Relaxed crystal structures

AlGe2N3 (P-6m2), relaxed in r2SCAN:
{"group": "P-6m2", "cell": {"a": 3.074, "c": 11.627}, "sites": [["Al", "1a", 0, 0, 0], ["Ge", "2h", "1/3", "2/3", 0.3912], ["N", "1e", "2/3", "1/3", 0], ["N", "2i", "2/3", "1/3", 0.338]]}

AlGe2N3 (Cc), relaxed in r2SCAN:
{"group": "Cc", "cell": {"a": 9.596, "b": 6.215, "c": 4.971, "beta": 88.62}, "sites": [["Al", "4a", 0.172, 0.861, 0], ["Ge", "4a", 0.8255, 0.8574, -0.007], ["Ge", "4a", 0.0037, 0.3111, 0.014], ["N", "4a", 0.1965, 0.848, 0.3758], ["N", "4a", 0.7972, 0.858, 0.3659], ["N", "4a", 0.9998, 0.1843, 0.3559]]}

AlGe2N3 (Pmn21), relaxed in r2SCAN:
{"group": "Pmn2_1", "cell": {"a": 3.088, "b": 10.121, "c": 4.998}, "sites": [["Al", "2a", 0, 0.0501, 0], ["N", "2a", 0, 0.04, 0.3804], ["Ge", "2a", 0, 0.2221, 0.4937], ["N", "2a", 0, 0.2238, 0.8671], ["Ge", "2a", 0.5, 0.352, -0.0141], ["N", "2a", 0.5, 0.2899, 0.356]]}

AlGe2N3 (Pnma), relaxed in r2SCAN:
{"group": "Pnma", "cell": {"a": 5.023, "b": 10.964, "c": 5.456}, "sites": [["Al", "4c", 0.0527, 0.25, 0.5746], ["N", "4c", 0.4341, 0.25, 0.5935], ["Ge", "8d", 0.0611, 0.102, 0.0902], ["N", "8d", 0.4224, 0.1201, 0.1021]]}

AlGe2N3 (Pca21), relaxed in r2SCAN:
{"group": "Pca2_1", "cell": {"a": 5.485, "b": 32.854, "c": 5.047}, "sites": [["Al", "4a", 0.5845, 0.0231, 0.9444], ["N", "4a", 0.5854, 0.0238, 0.5645], ["Al", "4a", 0.0852, 0.0706, 0.9444], ["N", "4a", 0.0852, 0.0696, 0.5649], ["Al", "4a", 0.5785, 0.1174, 0.95], ["N", "4a", 0.5911, 0.118, 0.5696], ["N", "4a", 0.1063, 0.1592, 0.5861], ["Ge", "4a", 0.0856, 0.1659, 0.9476], ["Ge", "4a", 0.9216, 0.2344, 0.0448], ["N", "4a", 0.8761, 0.2458, 0.3964], ["N", "4a", 0.3771, 0.2738, 0.3986], ["Ge", "4a", 0.4237, 0.2847, 0.0448], ["Ge", "4a", 0.5749, 0.3547, 0.9729], ["N", "4a", 0.6216, 0.3648, 0.6171], ["N", "4a", 0.1216, 0.3949, 0.6173], ["Ge", "4a", 0.0753, 0.405, 0.9729], ["Ge", "4a", 0.9244, 0.4749, 0.0476], ["N", "4a", 0.8783, 0.4851, 0.4029]]}

GeN (Pnnm), relaxed in r2SCAN:
{"group": "Pnnm", "cell": {"a": 5.089, "b": 7.551, "c": 3.067}, "sites": [["Ge", "4g", -0.021, 0.1623, 0], ["N", "4g", 0.3146, 0.2593, 0]]}

AlGe2N3 (P3m1), relaxed in r2SCAN:
{"group": "P3m1", "cell": {"a": 3.074, "c": 9.378}, "sites": [["Ge", "1a", 0, 0, 0], ["N", "1b", "1/3", "2/3", 0.1071], ["Al", "1b", "1/3", "2/3", 0.3017], ["N", "1a", 0, 0, 0.3758], ["Ge", "1a", 0, 0, 0.5783], ["N", "1b", "1/3", "2/3", 0.6338]]}

AlGe2N3 (Pca21), relaxed in r2SCAN:
{"group": "Pca2_1", "cell": {"a": 5.497, "b": 10.896, "c": 5.05}, "sites": [["Al", "4a", 0.5794, 0.0705, 0.95], ["N", "4a", 0.5915, 0.0751, 0.5706], ["N", "4a", 0.1079, 0.1949, 0.5874], ["Ge", "4a", 0.0852, 0.2176, 0.9479], ["Ge", "4a", 0.9213, 0.4244, 0.04], ["N", "4a", 0.8752, 0.4596, 0.3909]]}

AlGe2N3 (Pmn21), relaxed in r2SCAN+rVV10:
{"group": "Pmn2_1", "cell": {"a": 3.086, "b": 9.875, "c": 4.986}, "sites": [["Al", "2a", 0, 0.0516, 0], ["N", "2a", 0, 0.0406, 0.3806], ["Ge", "2a", 0, 0.2272, 0.4931], ["N", "2a", 0, 0.2295, 0.8669], ["Ge", "2a", 0.5, 0.3606, -0.015], ["N", "2a", 0.5, 0.2959, 0.3545]]}

AlGe2N3 (Pca21), relaxed in r2SCAN+rVV10:
{"group": "Pca2_1", "cell": {"a": 5.471, "b": 32.777, "c": 5.033}, "sites": [["Al", "4a", 0.5845, 0.0232, 0.9444], ["N", "4a", 0.5853, 0.0239, 0.5642], ["Al", "4a", 0.0852, 0.0707, 0.9444], ["N", "4a", 0.085, 0.0697, 0.5646], ["Al", "4a", 0.5787, 0.1177, 0.9498], ["N", "4a", 0.5908, 0.1182, 0.5694], ["N", "4a", 0.1054, 0.1597, 0.5855], ["Ge", "4a", 0.0853, 0.1662, 0.9479], ["Ge", "4a", 0.9216, 0.2345, 0.048], ["N", "4a", 0.8774, 0.2456, 0.4008], ["N", "4a", 0.3785, 0.2743, 0.403], ["Ge", "4a", 0.4237, 0.285, 0.0479], ["Ge", "4a", 0.575, 0.3546, 0.9719], ["N", "4a", 0.6201, 0.3645, 0.6148], ["N", "4a", 0.1201, 0.3953, 0.615], ["Ge", "4a", 0.0753, 0.4051, 0.9719], ["Ge", "4a", 0.9244, 0.4748, 0.0506], ["N", "4a", 0.8797, 0.4848, 0.4071]]}

AlGe2N3 (Pca21), relaxed in r2SCAN:
{"group": "Pca2_1", "cell": {"a": 5.488, "b": 21.871, "c": 5.048}, "sites": [["Al", "4a", 0.0786, 0.1058, 0], ["Al", "4a", 0.0855, 0.9641, 0.0054], ["Ge", "4a", 0.0748, 0.4623, 0.9779], ["Ge", "4a", 0.0764, 0.6428, 0.4061], ["Ge", "4a", 0.0783, 0.2818, 0.4061], ["Ge", "4a", 0.0856, 0.8212, 0.0025], ["N", "4a", 0.0852, 0.9663, 0.3848], ["N", "4a", 0.0911, 0.107, 0.3803], ["N", "4a", 0.1065, 0.8315, 0.3638], ["N", "4a", 0.1218, 0.4773, 0.3337], ["N", "4a", 0.1231, 0.6592, 0.0524], ["N", "4a", 0.1241, 0.2988, 0.0545]]}

AlGe4N5 (Cmc21), relaxed in r2SCAN:
{"group": "Cmc2_1", "cell": {"a": 18.634, "b": 5.514, "c": 5.06}, "sites": [["Al", "4a", 0, 0.3231, 0.952], ["N", "4a", 0, 0.3451, 0.5707], ["N", "8b", 0.0773, 0.8537, 0.5811], ["Ge", "8b", 0.0859, 0.8371, 0.9445], ["Ge", "8b", 0.2063, 0.6694, 0.0406], ["N", "8b", 0.2288, 0.6214, 0.3874]]}
